Relaxed structures from a DFT study of these cases:
- H2O adsorbed on a full inhibitor layer of ethanethiol (bound by EtSH → C2H5S* + ½ H2; 6.3 per nm²) on bare Ru(0001)
- the reaction C2H5S* + H2O → EtSH + OH* at a full inhibitor layer of ethanethiol (bound by EtSH → C2H5S* + ½ H2; 6.3 per nm²) on bare Ru(0001)

They can include metastable forms and reference structures, such as a clean host or a free molecule. Learned potentials proposed many of the starting structures, and made any amorphous part.

A slab (C20H52ORu100S10), relaxed in r2SCAN+rVV10 with the first 50 atoms held:
183
Lattice="13.485 0 0 -6.7425 11.6784 0 0 0 27.5" pbc="T T F"
Ru 0 1.557 6
Ru 2.697 1.557 6
Ru 5.394 1.557 6
Ru 8.091 1.557 6
Ru 10.788 1.557 6
Ru -1.349 3.893 6
Ru 1.348 3.893 6
Ru 4.045 3.893 6
Ru 6.742 3.893 6
Ru 9.439 3.893 6
Ru -2.697 6.229 6
Ru 0 6.229 6
Ru 2.697 6.229 6
Ru 5.394 6.229 6
Ru 8.091 6.229 6
Ru -4.046 8.564 6
Ru -1.349 8.564 6
Ru 1.348 8.564 6
Ru 4.045 8.564 6
Ru 6.742 8.564 6
Ru -5.394 10.9 6
Ru -2.697 10.9 6
Ru 0 10.9 6
Ru 2.697 10.9 6
Ru 5.394 10.9 6
Ru 1.348 0.779 8.126
Ru 4.045 0.779 8.126
Ru 6.742 0.779 8.126
Ru 9.439 0.779 8.126
Ru 12.136 0.779 8.126
Ru 0 3.114 8.126
Ru 2.697 3.114 8.126
Ru 5.394 3.114 8.126
Ru 8.091 3.114 8.126
Ru 10.788 3.114 8.126
Ru -1.349 5.45 8.126
Ru 1.348 5.45 8.126
Ru 4.045 5.45 8.126
Ru 6.742 5.45 8.126
Ru 9.439 5.45 8.126
Ru -2.697 7.786 8.126
Ru 0 7.786 8.126
Ru 2.697 7.786 8.126
Ru 5.394 7.786 8.126
Ru 8.091 7.786 8.126
Ru -4.046 10.121 8.126
Ru -1.349 10.121 8.126
Ru 1.348 10.121 8.126
Ru 4.045 10.121 8.126
Ru 6.742 10.121 8.126
Ru 0.002 1.553 10.23
Ru 5.388 1.566 10.25
Ru 10.798 1.551 10.238
Ru -1.354 3.903 10.227
Ru 1.357 3.89 10.243
Ru 6.741 3.888 10.22
Ru -2.7 6.229 10.249
Ru -0.002 6.23 10.228
Ru 2.701 6.224 10.242
Ru 5.388 6.233 10.24
Ru -4.045 8.563 10.242
Ru -1.36 8.571 10.237
Ru 1.348 8.56 10.238
Ru 4.049 8.561 10.245
Ru 6.738 8.564 10.234
Ru -5.392 10.9 10.249
Ru -2.7 10.899 10.248
Ru -0.005 10.899 10.234
Ru 2.702 10.887 10.24
Ru 2.698 1.556 10.257
Ru 8.09 1.577 10.263
Ru 4.045 3.886 10.254
Ru 9.423 3.886 10.272
Ru 8.096 6.217 10.254
Ru 5.386 10.905 10.255
Ru 1.344 0.787 12.314
Ru 4.01 0.772 12.342
Ru 6.724 0.759 12.301
Ru 9.47 0.761 12.294
Ru 12.139 0.768 12.315
Ru -0.006 3.095 12.265
Ru 5.393 3.085 12.317
Ru 10.813 3.134 12.297
Ru 2.717 3.152 12.347
Ru -1.337 5.435 12.303
Ru 4.025 5.445 12.321
Ru 6.741 5.447 12.295
Ru 1.358 5.452 12.296
Ru -2.719 7.78 12.322
Ru -0.004 7.776 12.285
Ru 2.713 7.807 12.314
Ru 5.404 7.763 12.314
Ru 8.092 7.79 12.298
Ru -4.032 10.147 12.322
Ru -1.345 10.108 12.31
Ru 1.35 10.111 12.292
Ru 4.012 10.104 12.333
Ru 6.733 10.12 12.301
Ru 9.465 5.506 12.35
Ru 8.15 3.081 12.54
S 6.643 3.973 14.014
S -0.01 6.275 14.02
S 6.725 8.609 14.026
S -0.03 10.935 14.024
S -0.014 1.67 14.065
S 9.645 2.199 14.051
S 3.488 4.301 14.318
S -3.206 6.584 14.307
S 3.468 8.818 14.287
S -3.309 11.184 14.295
H 4.174 11.043 14.925
H -4.393 8.421 15.238
H 11.982 0.348 15.253
H 2.654 6.283 15.346
H 1.311 9.035 15.3
H -5.487 11.359 15.332
H -0.561 3.515 15.44
H 1.473 4.979 15.441
H 8.195 6.908 15.423
C 9.168 7.378 15.54
H 2.241 10.515 15.483
C 2.243 0.055 15.599
H 2.228 1.144 15.556
C 0.075 2.655 15.648
C 2.518 5.226 15.583
H -0.97 7.669 15.645
C 2.285 9.431 15.57
H 5.615 0.448 15.719
H 1.113 2.989 15.663
O 4.557 11.496 15.697
C 6.467 4.229 15.837
C -0.237 6.873 15.766
C 6.444 8.902 15.841
C -0.358 11.36 15.798
H 8.21 2.192 15.921
C 9.292 2.262 15.853
H 9.548 4.404 15.894
H 5.808 5.096 15.856
H 5.728 9.724 15.86
H 0.726 7.306 16.034
H 4.967 2.71 16.087
H 5.083 7.253 16.064
H 7.31 0.132 16.163
H 7.448 4.528 16.206
H 7.398 9.261 16.23
H -1.681 9.722 16.195
H 9.754 1.357 16.251
H -1.606 5.365 16.442
C 9.843 3.525 16.469
H 10.931 3.5 16.481
C 5.86 3.071 16.599
C 5.934 7.69 16.59
H 6.55 2.241 16.724
H 6.702 6.929 16.719
C -0.814 10.201 16.653
C -0.688 5.844 16.774
H -0.032 9.461 16.794
C -0.311 1.935 16.922
H 0.233 0.999 17.041
H 12.111 1.704 16.96
C 2.974 4.895 16.991
H 0.069 5.081 16.955
C -3.797 7.257 16.959
H 2.84 7.929 17.041
C 2.74 9.013 16.955
H -3.917 10.157 16.974
C -4.047 11.241 16.961
H -2.829 7.749 17.075
H 2.891 3.825 17.2
H 4.01 5.192 17.163
H 3.703 9.466 17.193
H 3.644 0.016 17.251
H 9.798 6.219 17.274
H 9.493 3.633 17.5
H 5.57 3.411 17.598
H 8.987 7.742 17.648
H 5.598 7.995 17.585
H -1.109 10.568 17.641
H 2.354 5.43 17.718
H -0.891 6.342 17.727
H 2.02 9.349 17.707
H -4.787 11.499 17.725
H -0.073 2.572 17.78

A slab (C20H52ORu100S10), relaxed in r2SCAN+rVV10 with the first 50 atoms held:
183
Lattice="13.485 0 0 -6.7425 11.6784 0 0 0 27.5" pbc="T T F"
Ru 0 1.557 6
Ru 2.697 1.557 6
Ru 5.394 1.557 6
Ru 8.091 1.557 6
Ru 10.788 1.557 6
Ru -1.349 3.893 6
Ru 1.348 3.893 6
Ru 4.045 3.893 6
Ru 6.742 3.893 6
Ru 9.439 3.893 6
Ru -2.697 6.229 6
Ru 0 6.229 6
Ru 2.697 6.229 6
Ru 5.394 6.229 6
Ru 8.091 6.229 6
Ru -4.046 8.564 6
Ru -1.349 8.564 6
Ru 1.348 8.564 6
Ru 4.045 8.564 6
Ru 6.742 8.564 6
Ru -5.394 10.9 6
Ru -2.697 10.9 6
Ru 0 10.9 6
Ru 2.697 10.9 6
Ru 5.394 10.9 6
Ru 1.348 0.779 8.126
Ru 4.045 0.779 8.126
Ru 6.742 0.779 8.126
Ru 9.439 0.779 8.126
Ru 12.136 0.779 8.126
Ru 0 3.114 8.126
Ru 2.697 3.114 8.126
Ru 5.394 3.114 8.126
Ru 8.091 3.114 8.126
Ru 10.788 3.114 8.126
Ru -1.349 5.45 8.126
Ru 1.348 5.45 8.126
Ru 4.045 5.45 8.126
Ru 6.742 5.45 8.126
Ru 9.439 5.45 8.126
Ru -2.697 7.786 8.126
Ru 0 7.786 8.126
Ru 2.697 7.786 8.126
Ru 5.394 7.786 8.126
Ru 8.091 7.786 8.126
Ru -4.046 10.121 8.126
Ru -1.349 10.121 8.126
Ru 1.348 10.121 8.126
Ru 4.045 10.121 8.126
Ru 6.742 10.121 8.126
Ru 0.002 1.553 10.229
Ru 5.392 1.568 10.245
Ru 10.798 1.55 10.236
Ru -1.353 3.902 10.228
Ru 1.357 3.889 10.242
Ru 6.742 3.889 10.219
Ru -2.699 6.231 10.248
Ru -0.002 6.23 10.227
Ru 2.701 6.22 10.238
Ru 5.388 6.235 10.238
Ru -1.363 8.571 10.241
Ru 1.347 8.56 10.234
Ru 4.049 8.561 10.241
Ru 6.738 8.563 10.237
Ru -0.005 10.899 10.232
Ru 2.702 10.887 10.238
Ru 2.697 1.557 10.255
Ru 8.09 1.577 10.263
Ru 4.047 3.885 10.254
Ru 9.422 3.884 10.27
Ru 8.097 6.22 10.253
Ru -4.044 8.567 10.251
Ru -5.392 10.899 10.259
Ru -2.702 10.897 10.251
Ru 5.387 10.901 10.258
Ru 1.346 0.789 12.314
Ru 4.021 0.774 12.329
Ru 6.724 0.758 12.298
Ru 9.47 0.762 12.291
Ru 12.136 0.77 12.312
Ru -0.006 3.093 12.268
Ru 5.399 3.087 12.319
Ru 10.814 3.134 12.295
Ru 2.717 3.153 12.344
Ru -1.334 5.437 12.302
Ru 1.357 5.45 12.294
Ru 4.026 5.443 12.319
Ru 6.742 5.45 12.293
Ru 9.467 5.501 12.343
Ru -2.722 7.781 12.332
Ru -0.005 7.777 12.282
Ru 2.708 7.8 12.301
Ru 5.406 7.765 12.313
Ru 8.088 7.789 12.304
Ru -1.346 10.106 12.313
Ru 1.351 10.11 12.29
Ru 4.008 10.101 12.33
Ru 6.73 10.123 12.312
Ru -4.033 10.157 12.342
Ru 8.151 3.083 12.544
S 6.647 3.992 14.021
S -0.006 6.281 14.017
S 6.72 8.588 14.042
S -0.019 10.932 14.021
S -0.047 1.653 14.062
S 9.65 2.19 14.052
S 3.488 4.289 14.312
S -3.193 6.531 14.3
S 3.426 8.793 14.272
S -3.282 11.276 14.305
H 11.841 0.303 15.123
H 4.348 10.699 15.063
H 2.409 1.492 15.313
H 2.622 6.253 15.341
H -4.562 8.222 15.253
H 1.28 9 15.312
H -0.784 3.441 15.414
H 1.455 4.936 15.416
H 1.415 0.036 15.499
H 8.219 6.616 15.462
H 2.234 10.469 15.507
C 2.422 0.436 15.584
C -0.08 2.642 15.644
C 2.495 5.194 15.572
C 9.133 7.199 15.556
C 2.26 9.384 15.578
H 5.692 0.496 15.717
H 0.924 3.066 15.676
H -0.987 7.636 15.667
O 4.595 11.387 15.705
C 9.266 2.195 15.849
C 6.476 4.315 15.841
H 5.817 5.185 15.841
C -0.25 6.842 15.775
C -0.323 11.368 15.797
H 8.185 2.103 15.885
H 9.534 4.335 15.929
C 6.328 8.47 15.854
H 5.242 8.561 15.878
H 4.979 2.804 16.145
H 0.708 7.273 16.062
H 6.594 7.453 16.14
H 7.365 0.09 16.165
H 9.732 1.284 16.231
H 7.461 4.618 16.195
H -1.719 9.784 16.181
H -1.606 5.298 16.397
C 9.771 3.451 16.523
H 6.594 10.503 16.462
C 5.882 3.171 16.635
H 10.853 3.419 16.642
H -5.404 9.533 16.577
C -0.837 10.228 16.646
C 6.999 9.523 16.704
H 6.576 2.342 16.756
C -0.701 5.785 16.754
H -0.085 9.457 16.792
H 12.043 1.541 16.937
C -0.418 1.909 16.923
H 0.064 5.03 16.93
C 2.996 0.233 16.973
C 2.942 4.863 16.983
C -3.789 7.154 16.963
H -2.877 7.75 17.044
H 2.889 7.857 16.995
C 2.731 8.937 16.95
H 3.989 0.677 17.067
H 0.238 1.055 17.09
H 2.877 3.791 17.186
H 3.97 5.179 17.166
H 3.666 9.432 17.219
H -3.668 10.854 17.231
H 9.926 6.14 17.287
H 9.325 3.556 17.517
H 5.611 3.522 17.635
H -1.124 10.607 17.632
H 2.352 0.712 17.716
H 2.305 5.383 17.706
H -0.927 6.26 17.714
H 8.965 7.571 17.663
H 1.99 9.203 17.711
H -0.291 2.597 17.766
H 6.785 9.324 17.759

A slab (C20H50Ru100S10), relaxed in r2SCAN+rVV10 with the first 50 atoms held:
180
Lattice="13.485 0 0 -6.7425 11.6784 0 0 0 27.5" pbc="T T F"
Ru 0 1.557 6
Ru 2.697 1.557 6
Ru 5.394 1.557 6
Ru 8.091 1.557 6
Ru 10.788 1.557 6
Ru -1.349 3.893 6
Ru 1.348 3.893 6
Ru 4.045 3.893 6
Ru 6.742 3.893 6
Ru 9.439 3.893 6
Ru -2.697 6.229 6
Ru 0 6.229 6
Ru 2.697 6.229 6
Ru 5.394 6.229 6
Ru 8.091 6.229 6
Ru -4.046 8.564 6
Ru -1.349 8.564 6
Ru 1.348 8.564 6
Ru 4.045 8.564 6
Ru 6.742 8.564 6
Ru -5.394 10.9 6
Ru -2.697 10.9 6
Ru 0 10.9 6
Ru 2.697 10.9 6
Ru 5.394 10.9 6
Ru 1.348 0.779 8.126
Ru 4.045 0.779 8.126
Ru 6.742 0.779 8.126
Ru 9.439 0.779 8.126
Ru 12.136 0.779 8.126
Ru 0 3.114 8.126
Ru 2.697 3.114 8.126
Ru 5.394 3.114 8.126
Ru 8.091 3.114 8.126
Ru 10.788 3.114 8.126
Ru -1.349 5.45 8.126
Ru 1.348 5.45 8.126
Ru 4.045 5.45 8.126
Ru 6.742 5.45 8.126
Ru 9.439 5.45 8.126
Ru -2.697 7.786 8.126
Ru 0 7.786 8.126
Ru 2.697 7.786 8.126
Ru 5.394 7.786 8.126
Ru 8.091 7.786 8.126
Ru -4.046 10.121 8.126
Ru -1.349 10.121 8.126
Ru 1.348 10.121 8.126
Ru 4.045 10.121 8.126
Ru 6.742 10.121 8.126
Ru -0.009 1.556 10.237
Ru 2.697 1.553 10.242
Ru 5.38 1.566 10.244
Ru 8.094 1.557 10.24
Ru 10.788 1.556 10.246
Ru -1.362 3.902 10.245
Ru 1.354 3.893 10.244
Ru 6.737 3.893 10.237
Ru 9.442 3.894 10.247
Ru -2.7 6.228 10.242
Ru -0.006 6.225 10.238
Ru 2.7 6.226 10.248
Ru 5.379 6.234 10.248
Ru 8.094 6.229 10.243
Ru -4.045 8.565 10.243
Ru -1.353 8.57 10.246
Ru 6.734 8.563 10.237
Ru -5.394 10.899 10.244
Ru -0.005 10.901 10.234
Ru 2.696 10.894 10.243
Ru 5.381 10.909 10.245
Ru 4.047 3.894 10.25
Ru 1.349 8.558 10.259
Ru 4.043 8.562 10.252
Ru -2.697 10.899 10.25
Ru 1.353 0.779 12.295
Ru 4.013 0.769 12.33
Ru 6.739 0.774 12.285
Ru 9.452 0.799 12.314
Ru 12.142 0.768 12.326
Ru -0.001 3.118 12.291
Ru 2.728 3.135 12.32
Ru 5.411 3.102 12.326
Ru 8.107 3.112 12.295
Ru 10.754 3.123 12.334
Ru -1.342 5.437 12.315
Ru 1.346 5.446 12.304
Ru 4.015 5.441 12.34
Ru 6.743 5.441 12.292
Ru 9.456 5.489 12.332
Ru -2.722 7.794 12.31
Ru -0.012 7.783 12.314
Ru 2.715 7.813 12.337
Ru 5.394 7.768 12.32
Ru 8.095 7.787 12.3
Ru -1.346 10.113 12.317
Ru 1.353 10.124 12.3
Ru 4.015 10.117 12.328
Ru 6.735 10.116 12.294
Ru -4.03 10.152 12.326
S 0.001 1.627 14.02
S 6.775 3.951 14.035
S -0.013 6.209 14.046
S 6.72 8.614 14.023
S -0.026 10.976 14.026
S 10.259 1.808 14.246
S 3.56 4.116 14.277
S -3.273 6.638 14.26
S 3.467 8.897 14.295
S -3.276 11.198 14.296
H 1.393 4.16 15.221
H 8.158 2.335 15.298
H -4.364 8.495 15.286
H -5.426 11.469 15.327
H 2.286 1.268 15.411
H 2.217 5.709 15.441
H 1.369 9.135 15.431
H 2.259 10.666 15.368
C 2.322 4.629 15.531
H 8.202 6.997 15.504
C 2.302 0.188 15.56
H 5.59 0.637 15.593
H 9.647 4.35 15.629
C -4.294 7.444 15.564
C 2.342 9.6 15.578
C 9.177 2.252 15.667
H -1.082 2.841 15.712
H 5.666 5.207 15.681
H 5.651 9.825 15.725
C -0.352 11.592 15.745
C -0.374 2.018 15.801
C 6.467 4.475 15.787
H -1.582 5.881 15.774
C -0.493 5.889 15.812
C 6.41 9.048 15.8
H 7.298 0.445 16.03
H 11.713 0.401 16.044
H -0.139 4.887 16.046
H 7.381 4.988 16.091
H 0.559 2.39 16.229
H 5.092 7.396 16.188
H 7.342 9.488 16.161
H 9.25 1.392 16.342
H 5.225 2.809 16.332
C 9.652 3.522 16.342
H -1.545 9.909 16.351
H -0.335 7.918 16.472
C 12.535 0.863 16.593
C 6.082 3.355 16.728
H 10.67 3.415 16.724
C 5.945 7.89 16.656
C -0.726 10.518 16.737
H 13.284 0.102 16.808
C 0.029 6.936 16.764
H 1.119 6.969 16.788
H 6.733 7.156 16.818
H 6.897 2.654 16.894
C 2.725 4.218 16.933
C -3.669 7.274 16.935
H 2.886 3.139 17.009
H -2.69 7.756 16.985
C 2.892 9.351 16.97
H 0.119 9.874 16.968
C -3.998 11.506 16.964
H 3.846 9.861 17.117
H -3.89 10.426 17.092
H 3.702 0.29 17.209
H 9.009 3.773 17.191
H 3.644 4.716 17.246
H -3.543 6.222 17.201
H 3.047 8.288 17.159
H 12.148 1.232 17.549
H 1.937 4.492 17.643
H 5.631 8.263 17.635
H 2.009 0.184 17.693
H 5.8 3.776 17.698
H -4.308 7.738 17.694
H 2.196 9.73 17.725
H -1.056 10.978 17.673
H -0.327 6.727 17.778

A slab (C18H46ORu100S9), relaxed in r2SCAN+rVV10 with the first 50 atoms held:
174
Lattice="13.485 0 0 -6.7425 11.6784 0 0 0 27.5" pbc="T T F"
Ru 0 1.557 6
Ru 2.697 1.557 6
Ru 5.394 1.557 6
Ru 8.091 1.557 6
Ru 10.788 1.557 6
Ru -1.349 3.893 6
Ru 1.348 3.893 6
Ru 4.045 3.893 6
Ru 6.742 3.893 6
Ru 9.439 3.893 6
Ru -2.697 6.229 6
Ru 0 6.229 6
Ru 2.697 6.229 6
Ru 5.394 6.229 6
Ru 8.091 6.229 6
Ru -4.046 8.564 6
Ru -1.349 8.564 6
Ru 1.348 8.564 6
Ru 4.045 8.564 6
Ru 6.742 8.564 6
Ru -5.394 10.9 6
Ru -2.697 10.9 6
Ru 0 10.9 6
Ru 2.697 10.9 6
Ru 5.394 10.9 6
Ru 1.348 0.779 8.126
Ru 4.045 0.779 8.126
Ru 6.742 0.779 8.126
Ru 9.439 0.779 8.126
Ru 12.136 0.779 8.126
Ru 0 3.114 8.126
Ru 2.697 3.114 8.126
Ru 5.394 3.114 8.126
Ru 8.091 3.114 8.126
Ru 10.788 3.114 8.126
Ru -1.349 5.45 8.126
Ru 1.348 5.45 8.126
Ru 4.045 5.45 8.126
Ru 6.742 5.45 8.126
Ru 9.439 5.45 8.126
Ru -2.697 7.786 8.126
Ru 0 7.786 8.126
Ru 2.697 7.786 8.126
Ru 5.394 7.786 8.126
Ru 8.091 7.786 8.126
Ru -4.046 10.121 8.126
Ru -1.349 10.121 8.126
Ru 1.348 10.121 8.126
Ru 4.045 10.121 8.126
Ru 6.742 10.121 8.126
Ru -0.009 1.556 10.241
Ru 5.381 1.558 10.24
Ru 10.788 1.557 10.249
Ru -1.366 3.903 10.25
Ru 1.355 3.885 10.233
Ru 4.046 3.888 10.238
Ru 6.738 3.894 10.236
Ru -2.702 6.228 10.248
Ru -0.012 6.229 10.228
Ru 2.708 6.235 10.237
Ru 8.097 6.226 10.249
Ru -4.043 8.562 10.245
Ru -1.359 8.571 10.249
Ru 6.737 8.564 10.235
Ru -5.392 10.9 10.248
Ru -2.7 10.9 10.247
Ru -0.007 10.899 10.235
Ru 2.697 10.893 10.238
Ru 5.382 10.911 10.244
Ru 2.695 1.56 10.258
Ru 8.088 1.56 10.253
Ru 9.433 3.894 10.256
Ru 5.381 6.235 10.255
Ru 1.35 8.558 10.255
Ru 4.044 8.564 10.253
Ru 1.353 0.781 12.306
Ru 4.008 0.79 12.336
Ru 6.73 0.782 12.299
Ru 9.451 0.795 12.307
Ru 12.138 0.774 12.325
Ru -0.001 3.119 12.287
Ru 5.396 3.104 12.296
Ru 8.087 3.116 12.313
Ru 10.741 3.121 12.338
Ru 2.749 3.177 12.324
Ru -1.337 5.432 12.323
Ru 1.351 5.449 12.255
Ru 4.006 5.414 12.316
Ru 6.732 5.447 12.301
Ru 9.468 5.484 12.345
Ru -2.72 7.785 12.331
Ru -0.001 7.784 12.309
Ru 2.722 7.82 12.341
Ru 5.402 7.771 12.322
Ru 8.1 7.785 12.299
Ru -4.028 10.149 12.324
Ru -1.348 10.112 12.313
Ru 1.349 10.119 12.3
Ru 4.019 10.12 12.322
Ru 6.736 10.119 12.295
S -0.029 1.651 14.029
S 0.08 6.192 14.008
S 6.755 8.609 14.02
S -0.029 10.932 14.016
S 6.604 3.972 14.059
O 3.307 4.316 14.065
S 10.126 1.819 14.269
S -3.15 6.529 14.289
S 3.532 8.911 14.292
S -3.315 11.225 14.278
H 2.511 4.769 14.379
H 7.907 2.079 15.236
H 2.367 10.755 15.265
H -5.474 11.398 15.326
H -4.375 8.283 15.351
H 1.473 9.241 15.448
H 4.6 2.466 15.535
H 5.055 4.948 15.544
H 8.255 6.735 15.455
C 2.254 0.096 15.595
H 2.231 1.185 15.563
C 8.919 2.129 15.635
H -1.194 2.91 15.637
H 9.076 4.272 15.629
C 9.219 7.224 15.582
C 2.448 9.708 15.551
C 5.835 4.21 15.728
H -1.741 9.273 15.69
C -0.431 2.142 15.774
C -0.031 5.987 15.839
C 6.465 8.955 15.819
H 5.741 9.77 15.793
C -0.445 10.984 15.82
H 5.527 0.074 15.871
H -0.533 5.031 15.998
H 11.723 0.493 16.112
H 1.905 6.91 16.115
H 5.07 7.345 16.104
H 0.479 2.6 16.169
H -0.701 6.782 16.166
H 7.413 9.332 16.207
H 9.077 1.282 16.313
C 5.266 2.919 16.273
C 9.215 3.442 16.325
H 1.918 5.156 16.299
C -0.95 9.654 16.339
H 0.451 11.335 16.335
H 6.614 4.634 16.365
H -0.156 8.909 16.386
H 6.055 2.207 16.522
C 1.334 6.059 16.492
C 12.545 0.998 16.625
C 5.951 7.762 16.593
H 10.248 3.474 16.68
H 6.703 6.98 16.681
H 13.325 0.267 16.839
H -3.925 10.173 16.949
C -4.028 11.261 16.947
C -3.686 7.009 16.967
C 2.997 9.554 16.957
H -2.743 7.545 17.087
H 3.957 10.061 17.072
H 3.679 0.009 17.227
H 4.693 3.123 17.183
H 8.559 3.586 17.19
H 9.984 5.952 17.166
H 3.136 8.507 17.229
H -1.353 9.781 17.348
H 12.17 1.382 17.579
H 1.231 6.164 17.576
H 5.671 8.074 17.603
H 9.106 7.381 17.728
H 2.3 9.997 17.676
H -4.75 11.535 17.724
